Relaxed structures: P63/mmc Mo2GaC(0001) on Fm-3m Al(111)

16 cells of Mo2GaC(0001) on 19 of Al(111), with [2-1-10] along [2-53]; the film is strained by +0.6% and +0.6% in the plane and −0.8% along its normal. The learned potential PET-MAD placed the film on the substrate, for up to three pairs of terminations. DFT then relaxed up to 6 Å on each side of the interface, with the rest of the substrate held and the rest of the film rigid, and the same atoms of each slab alone.

The interface (114 Al, 32 C, 32 Ga and 64 Mo atoms), relaxed in r2SCAN+rVV10:
242
Lattice="-1.4063 -12.1793 0 9.8444 -7.3076 0 0 0 38.4" pbc="T T F"
Al 5.624 -16.248 6.885
Al 8.436 -16.248 6.885
Al 1.405 -13.812 6.885
Al 4.217 -13.812 6.885
Al 7.03 -13.812 6.885
Al -0.002 -11.376 6.885
Al 2.811 -11.376 6.885
Al 5.624 -11.376 6.885
Al 8.436 -11.376 6.885
Al 1.405 -8.941 6.885
Al 4.217 -8.941 6.885
Al 7.03 -8.941 6.885
Al -0.002 -6.505 6.885
Al 2.811 -6.505 6.885
Al 5.624 -6.505 6.885
Al 8.436 -6.505 6.885
Al 1.405 -4.069 6.885
Al 4.217 -4.069 6.885
Al -0.002 -1.633 6.885
Al 8.44 -17.867 9.204
Al 4.221 -15.431 9.204
Al 7.033 -15.431 9.204
Al 0.002 -12.995 9.204
Al 2.814 -12.995 9.204
Al 5.627 -12.995 9.204
Al 8.44 -12.995 9.204
Al 1.408 -10.559 9.204
Al 4.221 -10.559 9.204
Al 7.033 -10.559 9.204
Al 0.002 -8.124 9.204
Al 2.814 -8.124 9.204
Al 5.627 -8.124 9.204
Al 8.44 -8.124 9.204
Al 1.408 -5.688 9.204
Al 4.221 -5.688 9.204
Al 7.033 -5.688 9.204
Al 0.002 -3.252 9.204
Al 2.814 -3.252 9.204
Al 7.032 -17.051 11.5
Al 2.813 -14.615 11.5
Al 5.625 -14.615 11.5
Al 8.438 -14.615 11.5
Al 1.406 -12.179 11.5
Al 4.219 -12.179 11.5
Al 7.032 -12.179 11.5
Al 0 -9.744 11.5
Al 2.813 -9.743 11.5
Al 5.625 -9.743 11.5
Al 8.438 -9.743 11.5
Al 1.406 -7.308 11.5
Al 4.219 -7.308 11.5
Al 7.032 -7.308 11.5
Al 0 -4.872 11.5
Al 2.813 -4.872 11.5
Al 5.625 -4.872 11.5
Al 1.406 -2.436 11.5
Al 0 0 11.5
Al 5.625 -16.239 13.797
Al 8.438 -16.239 13.797
Al 1.406 -13.803 13.797
Al 4.219 -13.803 13.797
Al 7.032 -13.803 13.797
Al 0 -11.367 13.797
Al 2.813 -11.367 13.797
Al 5.625 -11.367 13.797
Al 8.438 -11.367 13.797
Al 1.406 -8.931 13.797
Al 4.219 -8.931 13.797
Al 7.032 -8.931 13.797
Al 0 -6.496 13.797
Al 2.813 -6.496 13.797
Al 5.625 -6.496 13.797
Al 8.438 -6.496 13.797
Al 1.406 -4.06 13.797
Al 4.219 -4.06 13.797
Al 0 -1.624 13.797
Al 8.428 -17.905 16.055
Al 4.213 -15.444 16.086
Al 7.022 -15.421 16.07
Al -0.013 -13.022 16.123
Al 2.807 -13.002 16.125
Al 5.61 -13.017 16.107
Al 8.423 -13.014 16.145
Al 1.382 -10.576 16.124
Al 4.179 -10.565 16.056
Al 7.033 -10.589 16.063
Al -0.007 -8.129 16.112
Al 2.79 -8.128 16.087
Al 5.616 -8.116 16.085
Al 8.421 -8.142 16.082
Al 1.371 -5.702 16.064
Al 4.218 -5.719 16.083
Al 7 -5.708 16.085
Al -0.025 -3.263 16.117
Al 2.813 -3.247 16.059
Al 5.646 -9.78 18.15
Al 7.018 -17.012 18.163
Al 2.753 -4.909 18.157
Al -0.071 -9.961 18.347
Al 2.924 -14.734 18.405
Al 8.588 -14.658 18.448
Al 6.905 -12.313 18.446
Al 4.059 -12.042 18.358
Al 2.817 -9.6 18.411
Al 9.686 -7.38 18.404
Al 1.592 -2.394 18.352
Al 5.677 -14.637 18.455
Al 1.393 -12.194 18.498
Al 8.382 -9.812 18.452
Al 1.373 -7.27 18.453
Al 4.258 -7.324 18.457
Al 6.995 -7.273 18.458
Al 5.572 -4.938 18.461
Al -0.073 -4.728 18.458
Mo 7.026 -17.521 20.682
Mo 4.546 -15.651 20.669
Mo 7.341 -14.414 20.692
Mo 2.057 -13.808 20.668
Mo 4.978 -12.64 20.68
Mo -0.309 -11.974 20.661
Mo 7.782 -11.378 20.686
Mo 2.466 -10.844 20.667
Mo 5.242 -9.553 20.678
Mo -0.011 -8.897 20.679
Mo 8.102 -8.333 20.667
Mo 2.812 -7.766 20.671
Mo 5.622 -6.524 20.676
Mo 0.342 -5.964 20.688
Mo 3.196 -4.684 20.678
Mo 0.652 -2.912 20.682
C 8.069 -16.072 21.793
C 8.435 -13.025 21.823
C 3.18 -12.437 21.808
C 5.978 -11.177 21.787
C 0.709 -10.559 21.801
C 3.519 -9.378 21.822
C 6.326 -8.171 21.802
C 9.145 -6.922 21.821
C 3.849 -6.313 21.807
C 6.694 -5.097 21.806
C 1.417 -4.508 21.789
C 4.207 -3.275 21.819
C 1.727 -1.457 21.808
C 5.604 -14.24 21.868
C 8.796 -9.958 21.863
C 1.064 -7.556 21.865
Mo 6.326 -15.871 22.985
Mo 3.848 -14.036 22.987
Mo 6.688 -12.8 23
Mo 1.402 -12.207 22.998
Mo 4.216 -11.003 22.974
Mo -1.046 -10.377 22.974
Mo 7.024 -9.774 22.982
Mo 1.764 -9.182 22.986
Mo 4.572 -7.933 22.988
Mo -0.721 -7.338 23.002
Mo 7.367 -6.735 22.99
Mo 2.111 -6.112 22.982
Mo 4.93 -4.91 22.992
Mo -0.351 -4.309 23.001
Mo 2.45 -3.071 22.973
Mo 0.008 -1.231 22.984
Ga 7.032 -17.495 25.064
Ga 4.571 -15.668 25.064
Ga 7.383 -14.45 25.064
Ga 2.11 -13.841 25.064
Ga 4.922 -12.623 25.064
Ga -0.352 -12.014 25.064
Ga 7.735 -11.405 25.064
Ga 2.461 -10.796 25.064
Ga 5.274 -9.578 25.064
Ga 0 -8.969 25.064
Ga 8.086 -8.36 25.064
Ga 2.813 -7.751 25.064
Ga 5.625 -6.533 25.064
Ga 0.352 -5.924 25.064
Ga 3.164 -4.706 25.064
Ga 0.703 -2.879 25.064
Mo 6.328 -15.868 27.144
Mo 3.867 -14.041 27.144
Mo 6.68 -12.823 27.144
Mo 1.406 -12.214 27.144
Mo 4.218 -10.996 27.144
Mo -1.055 -10.387 27.144
Mo 7.031 -9.778 27.144
Mo 1.757 -9.169 27.144
Mo 4.57 -7.952 27.144
Mo -0.704 -7.343 27.144
Mo 7.383 -6.734 27.144
Mo 2.109 -6.125 27.144
Mo 4.922 -4.907 27.144
Mo -0.352 -4.298 27.144
Mo 2.46 -3.08 27.144
Mo -0.001 -1.253 27.144
C 8.088 -16.071 28.315
C 5.627 -14.244 28.315
C 8.439 -13.026 28.315
C 3.166 -12.417 28.315
C 5.978 -11.199 28.315
C 0.705 -10.59 28.315
C 8.791 -9.981 28.315
C 3.517 -9.372 28.315
C 6.33 -8.154 28.315
C 1.056 -7.545 28.315
C 9.143 -6.936 28.315
C 3.869 -6.327 28.315
C 6.681 -5.109 28.315
C 1.408 -4.5 28.315
C 4.22 -3.283 28.315
C 1.759 -1.456 28.315
Mo 7.031 -17.491 29.466
Mo 4.57 -15.664 29.466
Mo 7.383 -14.446 29.466
Mo 2.109 -13.837 29.466
Mo 4.922 -12.619 29.466
Mo -0.352 -12.01 29.466
Mo 7.735 -11.401 29.466
Mo 2.461 -10.792 29.466
Mo 5.274 -9.574 29.466
Mo 0 -8.965 29.466
Mo 8.086 -8.356 29.466
Mo 2.812 -7.747 29.466
Mo 5.625 -6.529 29.466
Mo 0.351 -5.92 29.466
Mo 3.164 -4.703 29.466
Mo 0.703 -2.876 29.466
Ga 6.32 -15.864 31.546
Ga 3.859 -14.037 31.546
Ga 6.671 -12.819 31.546
Ga 1.398 -12.21 31.546
Ga 4.21 -10.992 31.546
Ga -1.063 -10.383 31.546
Ga 7.023 -9.774 31.546
Ga 1.749 -9.165 31.546
Ga 4.562 -7.948 31.546
Ga -0.712 -7.339 31.546
Ga 7.375 -6.73 31.546
Ga 2.101 -6.121 31.546
Ga 4.913 -4.903 31.546
Ga -0.36 -4.294 31.546
Ga 2.452 -3.076 31.546
Ga -0.009 -1.249 31.546

The strained slab of P63/mmc Mo2GaC(0001) alone (32 C, 32 Ga and 64 Mo atoms), relaxed in r2SCAN+rVV10:
128
Lattice="-1.4063 -12.1793 0 9.8444 -7.3076 0 0 0 24" pbc="T T F"
Mo 7.034 -17.484 6.599
Mo 4.573 -15.657 6.599
Mo 7.385 -14.439 6.599
Mo 2.111 -13.83 6.599
Mo 4.924 -12.612 6.599
Mo -0.35 -12.003 6.599
Mo 7.737 -11.394 6.599
Mo 2.463 -10.785 6.599
Mo 5.276 -9.567 6.599
Mo 0.002 -8.958 6.599
Mo 8.088 -8.349 6.599
Mo 2.815 -7.74 6.599
Mo 5.627 -6.522 6.599
Mo 0.354 -5.914 6.599
Mo 3.166 -4.696 6.599
Mo 0.705 -2.869 6.599
C 8.088 -16.062 7.682
C 5.627 -14.235 7.682
C 8.44 -13.017 7.682
C 3.166 -12.408 7.682
C 5.979 -11.19 7.682
C 0.705 -10.581 7.682
C 8.791 -9.972 7.682
C 3.517 -9.363 7.682
C 6.33 -8.145 7.682
C 1.056 -7.536 7.682
C 9.143 -6.927 7.682
C 3.869 -6.318 7.682
C 6.682 -5.1 7.682
C 1.408 -4.491 7.682
C 4.22 -3.273 7.682
C 1.759 -1.447 7.682
Mo 6.327 -15.851 8.873
Mo 3.865 -14.024 8.873
Mo 6.678 -12.806 8.873
Mo 1.404 -12.197 8.873
Mo 4.217 -10.979 8.873
Mo -1.057 -10.37 8.873
Mo 7.03 -9.761 8.873
Mo 1.756 -9.152 8.873
Mo 4.569 -7.934 8.873
Mo -0.705 -7.325 8.873
Mo 7.381 -6.716 8.873
Mo 2.107 -6.107 8.873
Mo 4.92 -4.889 8.873
Mo -0.354 -4.28 8.873
Mo 2.459 -3.063 8.873
Mo -0.002 -1.236 8.873
Ga 7.037 -17.49 10.944
Ga 4.575 -15.663 10.944
Ga 7.388 -14.445 10.944
Ga 2.114 -13.836 10.944
Ga 4.927 -12.618 10.944
Ga -0.347 -12.009 10.944
Ga 7.74 -11.4 10.944
Ga 2.466 -10.791 10.944
Ga 5.279 -9.573 10.944
Ga 0.005 -8.964 10.944
Ga 8.091 -8.355 10.944
Ga 2.817 -7.747 10.944
Ga 5.63 -6.529 10.944
Ga 0.356 -5.92 10.944
Ga 3.169 -4.702 10.944
Ga 0.708 -2.875 10.944
Mo 6.333 -15.864 13.024
Mo 3.872 -14.037 13.024
Mo 6.684 -12.819 13.024
Mo 1.411 -12.21 13.024
Mo 4.223 -10.992 13.024
Mo -1.051 -10.383 13.024
Mo 7.036 -9.774 13.024
Mo 1.762 -9.165 13.024
Mo 4.575 -7.947 13.024
Mo -0.699 -7.338 13.024
Mo 7.387 -6.729 13.024
Mo 2.114 -6.12 13.024
Mo 4.926 -4.902 13.024
Mo -0.347 -4.293 13.024
Mo 2.465 -3.075 13.024
Mo 0.004 -1.248 13.024
C 8.092 -16.066 14.194
C 5.631 -14.239 14.194
C 8.444 -13.021 14.194
C 3.17 -12.412 14.194
C 5.983 -11.194 14.194
C 0.709 -10.586 14.194
C 8.796 -9.977 14.194
C 3.522 -9.368 14.194
C 6.335 -8.15 14.194
C 1.061 -7.541 14.194
C 9.147 -6.932 14.194
C 3.873 -6.323 14.194
C 6.686 -5.105 14.194
C 1.412 -4.496 14.194
C 4.225 -3.278 14.194
C 1.764 -1.451 14.194
Mo 7.036 -17.486 15.346
Mo 4.575 -15.659 15.346
Mo 7.388 -14.441 15.346
Mo 2.114 -13.832 15.346
Mo 4.927 -12.615 15.346
Mo -0.347 -12.006 15.346
Mo 7.739 -11.397 15.346
Mo 2.466 -10.788 15.346
Mo 5.278 -9.57 15.346
Mo 0.004 -8.961 15.346
Mo 8.091 -8.352 15.346
Mo 2.817 -7.743 15.346
Mo 5.63 -6.525 15.346
Mo 0.356 -5.916 15.346
Mo 3.169 -4.698 15.346
Mo 0.708 -2.871 15.346
Ga 6.324 -15.86 17.425
Ga 3.863 -14.033 17.425
Ga 6.676 -12.815 17.425
Ga 1.402 -12.206 17.425
Ga 4.215 -10.988 17.425
Ga -1.059 -10.379 17.425
Ga 7.028 -9.77 17.425
Ga 1.754 -9.161 17.425
Ga 4.567 -7.943 17.425
Ga -0.707 -7.334 17.425
Ga 7.379 -6.725 17.425
Ga 2.106 -6.116 17.425
Ga 4.918 -4.898 17.425
Ga -0.356 -4.289 17.425
Ga 2.457 -3.071 17.425
Ga -0.004 -1.244 17.425
